Relaxed structures: amorphous La49Ti45Ta6 oxide

A learned potential made each cell by melting and quenching, and DFT then relaxed it at 0 K.

A cell of the glass, with its volume free (La18O64Ta2Ti16), relaxed in r2SCAN+rVV10:
100
Lattice="11.1856 0 0 0 11.1856 0 0 0 11.1856" pbc="T T T"
Ti 1.965 3.214 0.392
O 2.332 8.492 0.353
La 10.489 9.029 0.361
O 6.834 3.194 0.572
O 3.353 4.26 0.816
O 0.727 4.548 0.89
Ti 4.074 8.823 0.852
O 6.113 8.737 0.955
O 4.251 6.936 1.106
Ti 7.688 7.678 1.303
La 2.073 11.165 1.302
Ti 9.654 1.278 1.354
Ti 6.388 1.538 1.351
O 6.573 6.102 1.472
La 1.965 6.438 1.534
O 7.97 0.597 1.797
O 1.422 2.152 1.754
O 4.812 0.889 1.865
O 9.079 6.335 1.939
O 10.737 11.101 1.912
O 8.883 8.843 2.138
O 9.738 2.811 2.282
La 7.95 4.369 2.512
O 3.568 9.503 2.51
O 0.487 8.123 2.574
Ti 5.336 6.995 2.841
O 6.518 2.587 3.103
Ti 10.233 7.093 3.125
O 3.578 6.861 3.591
O 11.174 5.676 3.726
O 6.185 8.424 3.665
La 0.38 3.069 3.779
La 5.256 10.706 3.779
La 9.303 10.348 3.903
O 6.082 5.811 3.968
O 1.669 0.98 4.34
O 9.396 7.674 4.645
O 7.296 0.546 4.76
O 4.793 1.631 4.818
La 2.258 8.642 4.758
Ti 6.682 2.398 4.895
O 8.365 3.291 4.921
O 10.291 1.178 4.967
O 2.524 3.395 4.954
O 0.292 9.81 5.013
La 4.061 5.279 5.241
Ta 3.03 1.63 5.546
O 3.501 10.653 5.469
Ti 0.344 0.276 5.844
O 5.883 3.876 5.835
La 7.163 7.657 5.75
O 11.055 4.018 6.053
O 8.53 9.892 6.129
O 2.013 6.291 6.187
La 10.897 6.514 6.24
O 5.823 9.93 6.379
Ti 9.34 3.664 6.48
O 5.002 7.144 6.508
Ti 7.193 11.108 6.62
O 8.79 5.44 6.747
O 1.545 1.334 6.925
O 6.633 1.81 7.01
O 3.722 2.57 7.156
O 2.469 9.069 7.152
Ti 4.069 9.939 7.29
O 10.665 10.934 7.456
Ta 5.462 3.309 7.67
La 1.918 4.3 7.7
O 4.386 4.931 7.79
O 9.492 2.606 7.917
O 10.641 8.204 7.947
O 7.88 8.239 8.014
Ti 9.406 9.536 7.99
Ti 4.594 6.877 8.326
O 4.114 0.169 8.411
O 7.663 11.072 8.363
O 0.09 5.557 8.539
O 6.893 4.165 8.703
O 4.612 8.761 8.667
La 8.353 6.099 8.998
La 0.341 1.058 9.16
La 1.595 8.218 9.191
O 3.062 6.447 9.268
La 7.862 2.128 9.545
O 5.036 2.576 9.495
O 5.982 6.642 9.47
O 1.132 3.459 9.819
La 6.701 9.426 9.845
O 9.356 9.927 9.75
Ti 4.382 0.864 10.097
Ti 11.113 5.051 10.364
O 9.403 4.65 10.49
O 0.915 10.469 10.467
O 2.773 1.534 10.744
O 6.247 0.675 10.761
O 9.817 1.553 10.78
La 5.271 4.899 10.938
O 0.245 6.858 10.879
O 8.319 7.772 10.854
O 4.135 10.338 10.942

A cell of the glass, with its volume free (La18O66Ta2Ti17), relaxed in r2SCAN+rVV10:
103
Lattice="11.2677 0 0 0 11.2677 0 0 0 11.2677" pbc="T T T"
Ti 5.46 0.164 0.212
O 4.337 1.735 0.462
O 1.593 9.321 0.46
O 6.739 10.005 0.498
O 4.096 10.342 0.695
O 4.808 6.158 0.803
Ti 1.287 7.623 0.874
O 9.17 2.387 1.01
La 9.204 7.026 0.965
O 1.209 5.179 1.135
Ti 3.244 5.344 1.075
La 8.82 11.184 1.062
O 6.606 1.108 1.514
La 0 3.224 1.502
Ti 5.464 2.67 1.603
La 5.116 8.277 1.649
O 6.679 4.033 1.92
O 3.942 3.916 2.103
O 10.92 10.686 2.13
La 2.156 11.016 2.084
O 7.217 6.809 2.319
O 11.165 7.662 2.277
O 9.413 5.144 2.473
O 2.641 7.143 2.486
O 8.812 9.015 2.581
O 1.616 1.927 2.971
Ti 7.722 4.891 3.11
O 4.76 1.783 3.198
Ti 10.635 9.29 3.238
O 3.741 9.548 3.28
O 8.677 0.798 3.595
O 6.353 9.107 3.634
Ti 3.549 3.145 3.758
O 10.615 3.237 3.768
Ti 7.718 7.869 3.766
O 1.19 9.405 3.818
La 6.404 0.173 3.876
O 2.044 4.243 4.028
O 7.791 3.335 4.197
La 11.216 5.753 4.172
Ta 2.761 8.187 4.183
O 9.504 7.357 4.423
Ti 9.18 2.152 4.581
Ti 0.921 2.622 4.665
O 7.301 5.903 4.692
O 4.613 3.91 4.988
O 10.18 9.953 5.008
O 4.219 7.33 5.061
O 2.691 1.965 5.416
O 10.957 1.494 5.478
O 1.613 6.968 5.539
O 4.769 11.099 5.576
O 7.51 8.142 5.736
O 9.612 5.015 5.862
O 2.65 9.298 5.946
O 7.441 10.678 5.965
O 0.74 3.904 6.07
Ti 8.659 6.524 6.114
Ti 8.894 9.514 6.211
La 5.415 8.951 6.289
O 8.473 2.164 6.377
La 6.591 3.973 6.353
La 2.874 4.786 6.42
Ti 3.939 1.072 6.514
La 0.668 10.856 6.478
O 9.617 7.846 7.034
Ti 2.273 7.954 7.209
O 5.396 1.931 7.277
La 10.325 3.234 7.451
O 7.541 5.856 7.543
O 9.649 10.398 7.61
O 2.98 0.347 7.839
La 7.457 0.582 8.037
O 4.803 4.589 7.974
O 2.284 6.27 8.139
O 3.904 8.293 8.078
O 0.089 1.132 8.191
O 1.212 9.058 8.217
O 7.047 9.502 8.469
O 2.103 3.164 8.576
O 10.212 5.591 8.654
O 8.213 3.57 8.854
La 10.297 8.532 9.097
Ti 8.525 5.501 9.156
Ti 1.127 1.85 9.449
La 4.309 2.633 9.469
La 4.53 6.341 9.555
O 5.3 0.244 9.69
La 3.107 9.987 9.773
La 1.072 5.241 9.902
O 7.991 7.157 9.948
Ti 7.131 8.899 10.137
O 8.269 1.177 10.154
O 0.02 3.043 10.31
O 5.414 8.308 10.432
O 1.986 0.752 10.589
O 3.305 4.468 10.719
Ta 8.11 2.993 10.802
O 8.98 9.357 10.774
O 6.256 3.152 10.875
O 11.196 7.187 10.877
O 8.791 4.844 10.959
O 2.606 6.958 10.987

A cell of the glass, with its volume free (La18O64Ta2Ti16), relaxed in r2SCAN+rVV10:
100
Lattice="11.0477 0 0 0 11.0477 0 0 0 11.0477" pbc="T T T"
Ti 8.539 7.237 0.006
O 1.074 9.921 0.235
O 6.345 3.608 0.331
Ti 1.135 4.126 0.608
O 1.209 2.314 0.684
La 4.652 5.003 1.044
O 8.246 8.756 0.971
Ti 5.861 1.841 1.136
La 8.68 3.811 1.132
O 8.292 6.047 1.358
O 6.108 11.029 1.443
La 5.701 8.624 1.49
Ti 10.655 1.31 1.573
O 9.294 0.023 1.695
La 2.881 0.22 1.74
O 4.222 2.311 1.751
O 10.905 4.799 1.779
La 10.618 8.95 1.946
O 1.457 7.189 1.953
O 3.416 8.93 1.978
O 2.292 4.343 2.282
O 0.67 0.098 2.464
O 7.061 2.277 2.481
O 5.397 6.587 2.535
O 10.213 2.33 2.982
Ti 0.633 5.774 3.123
Ti 3.2 3.205 3.372
O 5.012 4.039 3.39
Ti 2.567 7.965 3.351
O 10.295 6.982 3.479
La 7.657 10.956 3.526
O 8.384 4.161 3.639
O 2.539 1.576 3.715
La 7.82 6.685 3.66
O 6.625 8.746 3.951
O 9.572 9.481 4.001
Ti 6.619 3.488 4.107
O 2.27 6.216 4.122
O 1.286 8.946 4.089
O 4.845 10.791 4.176
O 10.945 4.588 4.458
Ta 9.698 3.101 4.836
O 3.936 8.162 4.816
La 0.237 0.205 4.865
O 8.93 1.25 4.973
O 6.228 2.095 5.113
La 4.439 5.81 5.149
O 3.147 3.697 5.158
O 6.638 5.153 5.171
Ti 10.36 8.054 5.222
Ti 5.318 9.467 5.196
La 3.841 1.267 5.819
O 8.785 7.347 5.887
O 0.597 7.059 6.001
O 7.053 10.619 6.043
O 2.062 10.918 6.032
O 0.012 2.553 6.072
O 8.437 3.29 6.306
O 10.637 9.452 6.439
La 1.18 4.86 6.461
Ti 7.533 1.32 6.592
La 2.183 8.746 6.667
O 4.529 9.908 6.831
O 3.266 5.819 7.207
La 7.728 5.432 7.414
La 8.474 9.185 7.56
O 6.235 7.351 7.654
O 6.123 1.811 7.772
O 10.179 4.982 7.819
O 8.645 0.802 7.921
O 3.363 1.36 8.065
O 5.425 4.491 8.2
O 2.009 3.73 8.525
La 10.094 2.701 8.594
Ta 3.589 4.886 8.866
O 1.129 6.661 8.863
O 1.941 9.396 8.863
La 4.849 10.837 9.033
O 8.81 6.903 9.104
O 0.837 1.176 9.183
O 7.861 3.656 9.173
Ti 6.174 3.028 9.274
Ti 10.591 6.054 9.346
O 6.858 9.403 9.347
Ti 5.737 7.757 9.354
O 9.974 9.896 9.429
Ti 2.572 2.006 9.465
Ti 0.654 10.422 9.595
O 4.237 6.431 9.796
O 4.159 3.263 9.91
O 6.289 1.354 10.318
O 10.766 4.434 10.339
O 4.468 8.862 10.299
O 3.306 0.727 10.561
O 6.57 6.986 10.746
La 2.264 7.77 10.682
La 8.224 10.974 10.662
O 2.475 5.102 10.81
O 9.619 1.896 11.044
O 10.425 7.202 11.013

A cell of the glass, with its volume free (La17O65Ta3Ti16), relaxed in r2SCAN+rVV10:
101
Lattice="11.1916 0 0 0 11.1916 0 0 0 11.1916" pbc="T T T"
O 6.603 3.078 0.072
O 2.845 6.863 0.164
Ta 5.693 10.625 0.417
O 9.451 4.584 0.48
Ti 9.874 9.477 0.464
Ti 4.587 2.401 0.616
O 0.649 2.131 0.848
O 3.863 10.057 0.779
O 0.929 5.254 0.919
O 8.196 9.709 0.866
O 6.12 5.678 1.161
O 9.897 7.574 1.17
La 1.696 11.157 1.432
O 5.989 0.932 1.66
O 3.199 1.873 1.651
Ti 10.264 5.804 1.651
Ti 1.987 6.615 1.758
La 7.383 7.54 1.889
O 10.765 10.064 1.944
O 6.02 9.513 2.025
O 5.1 3.458 2.146
La 7.659 3.426 2.223
O 9.077 1.528 2.417
O 1.937 8.325 2.449
La 1.587 3.474 2.597
Ti 5.055 5.374 2.693
O 3.16 5.546 2.682
O 8.776 5.674 2.783
O 10.515 3.588 3.119
O 0.291 6.243 3.08
O 5.476 7.074 3.238
La 7.723 10.954 3.151
La 4.13 8.96 3.302
O 0.783 1.235 3.532
O 2.966 11.013 3.468
La 10.985 8.501 3.645
Ti 10.236 1.816 3.819
La 4.717 1.641 3.892
O 8.279 8.658 3.964
O 7.041 1.84 4.146
O 5.984 4.624 4.12
O 2.805 2.824 4.601
O 5.525 10.508 4.633
O 9.556 0.157 4.795
La 9.868 5.036 4.928
Ti 1.874 0.264 4.954
O 0.899 9.955 5.094
O 9.766 2.706 5.421
O 7.676 6.28 5.645
O 10.091 7.362 5.594
O 0.95 4.443 5.767
Ta 8.153 8.081 5.789
O 3.523 0.313 6.023
Ti 2.642 3.96 6.006
Ti 5.866 4.497 5.974
O 3.884 5.409 6.032
O 3.918 8.394 6.044
O 0.729 1.028 6.23
O 5.109 2.887 6.204
La 7.686 1.719 6.352
O 7.63 4 6.369
Ti 10.507 10.881 6.41
Ta 4.922 10.081 6.458
O 6.531 8.828 6.581
O 9.186 9.497 6.737
Ti 3.558 6.888 7.12
O 6.18 0.104 7.334
La 11.164 2.792 7.461
O 9.632 0.74 7.609
O 6.041 5.438 7.64
Ti 7.938 5.55 7.614
O 2.496 3.257 7.687
O 9.766 4.926 7.69
O 1.862 6.753 7.677
O 0.432 9.887 7.749
O 8.352 7.373 7.842
La 10.783 7.628 7.892
O 4.031 10.168 8.208
La 4.206 1.535 8.268
O 6.42 2.568 8.618
O 4.152 6.732 8.842
La 7.627 9.668 8.758
O 0.784 1.168 9.313
Ti 0.167 10.569 9.418
O 7.946 5.268 9.496
O 0.188 3.686 9.716
O 9.888 9.194 9.706
O 9.153 2.617 9.816
Ti 9.792 4.797 9.843
O 10.872 6.229 9.826
La 1.963 5.179 9.856
Ti 7.399 2.056 9.998
La 5.7 5.111 10.019
La 3.471 8.793 9.997
O 7.147 0.266 10.306
O 5.901 9.093 10.383
O 1.333 9.769 10.511
O 4.633 0.912 10.585
Ti 10.859 1.941 10.607
O 3.893 3.634 10.564
O 10.273 0.171 10.878

A cell of the glass, with its volume free (La18O64Ta2Ti16), relaxed in r2SCAN+rVV10:
100
Lattice="11.119 0 0 0 11.119 0 0 0 11.119" pbc="T T T"
O 2.984 2.191 0.006
La 2.113 4.492 0.071
O 5.106 8.613 0.112
Ti 1.262 1.088 0.542
O 8.105 2.323 0.558
O 1.509 8.914 0.752
O 0.688 2.759 0.996
La 9.139 0.057 1.26
O 5.617 1.749 1.283
La 8.991 5.933 1.344
O 10.393 7.713 1.257
O 2.801 0.242 1.512
O 8.005 8.851 1.534
Ti 1.066 7.067 1.561
O 0.236 5.401 1.664
La 5.386 10.337 1.66
Ti 3.8 1.901 1.809
La 5.048 6.794 1.894
O 0.348 0.046 1.974
O 2.701 6.341 2.112
Ti 1.961 9.839 2.475
O 3.128 3.306 2.62
O 3.518 9.016 2.642
O 6.115 4.763 2.907
La 0.106 3.616 3.14
O 9.699 1.582 3.22
La 7.327 2.61 3.183
O 8.961 4.393 3.156
O 0.92 8.185 3.209
O 6.123 8.65 3.223
O 7.347 10.958 3.158
Ti 7.878 9.01 3.336
O 4.409 0.922 3.38
O 8.994 7.414 3.795
O 9.859 9.847 3.905
Ta 10.959 0.411 4.119
O 1.085 1.852 4.196
O 1.59 10.497 4.249
O 4.812 6.629 4.306
Ti 5.312 4.847 4.573
La 2.585 7.017 4.56
Ti 10.627 8.108 4.555
O 5.633 2.957 4.901
La 3.212 2.296 5.024
O 0.103 6.402 4.985
La 5.594 10.659 5.044
La 8.914 5.433 5.34
O 3.474 4.67 5.408
O 10.843 3.754 5.609
O 3.949 8.947 5.553
O 7.208 8.864 5.598
O 10.24 0.757 5.879
O 8.299 3.101 5.937
O 6.491 5.357 5.884
O 1.156 8.649 5.98
O 3.808 0.368 6.242
O 9.806 8.151 6.384
Ti 9.929 2.519 6.464
Ta 2.506 9.966 6.454
La 5.352 7.4 6.749
O 6.704 0.737 6.764
O 2.876 6.66 6.989
Ti 8.258 8.753 7.065
O 1.471 0.307 7.202
La 6.309 3.113 7.303
O 3.835 3.011 7.403
Ti 3.282 4.843 7.484
O 9.76 5.439 7.624
La 0.574 6.822 7.61
O 7.657 7.333 8.049
O 3.155 9.498 8.15
O 6.066 9.48 8.155
O 8.528 10.183 8.224
O 10.202 2.403 8.294
O 4.837 5.488 8.288
Ti 6.776 0.014 8.373
O 1.934 4.723 8.641
La 10.77 11 8.623
O 7.224 4.76 8.733
La 3.187 1.185 8.752
Ti 8.726 5.672 9.028
O 0.601 8.681 9.032
O 5.424 1.023 9.223
O 7.783 1.875 9.154
Ti 9.307 2.603 10
Ti 5.693 5.174 10.022
O 9.467 7.137 10.014
O 1.514 0.221 10.07
La 3.014 8.277 10.146
O 5.626 3.433 10.329
O 9.45 4.437 10.339
La 7.383 8.623 10.289
Ti 10.811 8.309 10.64
O 9.754 9.744 10.591
O 10.336 1.256 10.657
O 1.272 6.727 10.741
Ti 6.549 1.784 10.75
O 4.17 5.841 10.866
O 6.997 10.991 10.904
O 6.914 6.213 11.038

A cell of the glass, with its volume free (La18O66Ta2Ti17), relaxed in r2SCAN+rVV10:
103
Lattice="11.2698 0 0 0 11.2698 0 0 0 11.2698" pbc="T T T"
O 6.493 3.807 0.089
O 10.525 5.804 0.525
O 9.64 8.553 0.57
Ta 5.029 10.992 0.627
O 6.223 9.439 0.68
O 6.648 0.935 0.776
O 1.83 6.554 0.945
O 3.291 0.558 0.959
La 2.856 2.867 1.097
O 4.026 5.212 1.07
Ti 10.992 0.761 1.477
O 6.399 6.462 1.476
O 0.539 10.094 1.566
O 9.899 2.349 1.695
O 0.834 3.899 1.769
Ti 5.844 4.598 1.847
O 9.407 11.036 1.833
Ti 0.537 5.755 1.938
La 8.698 6.434 1.896
O 3.819 8.004 1.913
Ti 10.278 9.23 2.2
O 4.982 2.981 2.347
Ti 3.305 6.37 2.421
O 11.02 7.513 2.513
O 4.898 10.724 2.554
O 7.417 4.352 2.838
O 8.302 8.669 2.759
La 7.862 1.613 2.858
La 2.533 10.697 2.931
O 0.676 1.134 2.977
La 5.789 8.648 3.055
Ti 11.048 3.205 3.323
O 10.337 4.948 3.286
O 4.72 5.42 3.467
O 1.795 6.06 3.458
O 10.536 9.421 4.221
O 9.682 2.464 4.444
O 1.126 3.391 4.444
O 3.155 1.145 4.466
O 3.928 7.657 4.512
O 8.125 10.8 4.529
O 9.34 6.987 4.642
La 4.637 3.003 4.672
Ta 8.574 8.749 4.721
O 6.675 2.021 4.78
La 0.395 7.216 4.956
O 6.895 7.941 5.035
La 8.433 4.716 5.131
La 10.514 0.285 5.371
Ti 4.582 5.95 5.361
O 2.43 10.075 5.428
O 5.162 9.895 5.491
O 6.021 4.867 5.811
O 3.282 4.866 5.876
Ti 3.78 8.82 5.972
Ti 2.896 0.497 6.12
La 6.766 0.376 6.278
O 1.284 1.232 6.488
O 10.67 5.492 6.576
O 8.814 9.174 6.566
O 4.532 1.347 6.748
La 1.085 3.729 6.655
O 2.119 7.655 6.674
O 4.66 7.009 6.925
O 8.213 3.524 7.137
O 8.958 0.857 7.21
O 8.086 6.332 7.202
O 11.07 10.349 7.298
La 6.65 8.328 7.575
O 4.252 9.279 7.809
Ti 9.671 6.119 8.019
Ti 2.972 6.679 7.965
O 2.849 2.849 8.108
Ti 8.976 2.346 8.216
Ti 9.729 9.589 8.249
O 1.769 5.35 8.311
La 6.518 4.925 8.366
O 3.045 0.215 8.538
O 10.754 2.669 8.468
O 6.065 2.501 8.64
Ti 4.287 1.669 8.706
O 10.255 7.793 8.709
O 7.853 9.889 8.789
La 0.706 0.591 8.973
O 4.226 5.457 9.138
O 9.245 4.945 9.281
Ti 3.161 9.656 9.265
Ti 2.922 4.15 9.412
O 6.503 7.023 9.425
O 2.81 7.7 9.476
O 1.442 9.799 9.766
O 10.183 10.488 9.79
O 8.319 2.012 10.006
O 5.3 0.619 10.054
O 4.053 2.826 10.285
Ti 6.513 2.209 10.504
O 1.612 3.942 10.583
La 0.456 7.994 10.765
O 4.055 9.642 10.811
La 10.561 3.6 10.921
La 4.867 7.205 10.968
La 8.217 10.337 11.022
O 0.478 1.427 11.249
